Relaxed structures: Fm-3m La(100) on F-43m AlP(110)

6 cells of La(100) on 4 of AlP(110), with [011] along [1-10]; the film is strained by +4.0% and −2.0% in the plane and −2.5% along its normal. The learned potential PET-MAD placed the film on the substrate, for up to three pairs of terminations. DFT then relaxed up to 6 Å on each side of the interface, with the rest of the substrate held and the rest of the film rigid, and the same atoms of each slab alone.

The strained slab of Fm-3m La(100) alone (La30), relaxed in r2SCAN+rVV10:
30
Lattice="7.7267 0 0 0 10.9272 0 0 0 24" pbc="T T F"
La 2.408 1.18 7.074
La 6.278 1.186 7.067
La 2.456 4.826 7.093
La 6.325 4.827 7.091
La 2.582 8.459 7.083
La 6.451 8.459 7.085
La 0.347 3.001 9.504
La 4.214 2.994 9.498
La 0.707 6.647 9.519
La 4.576 6.639 9.522
La 0.607 10.286 9.507
La 4.469 10.282 9.512
La 2.478 1.178 11.977
La 6.341 1.178 11.977
La 2.478 4.821 11.977
La 6.341 4.821 11.977
La 2.478 8.463 11.977
La 6.341 8.463 11.977
La 0.555 2.987 14.7
La 4.419 2.987 14.7
La 0.555 6.629 14.7
La 4.419 6.629 14.7
La 0.555 10.271 14.7
La 4.419 10.271 14.7
La 2.482 1.156 17.046
La 6.345 1.156 17.046
La 2.482 4.799 17.046
La 6.345 4.799 17.046
La 2.482 8.441 17.046
La 6.345 8.441 17.046
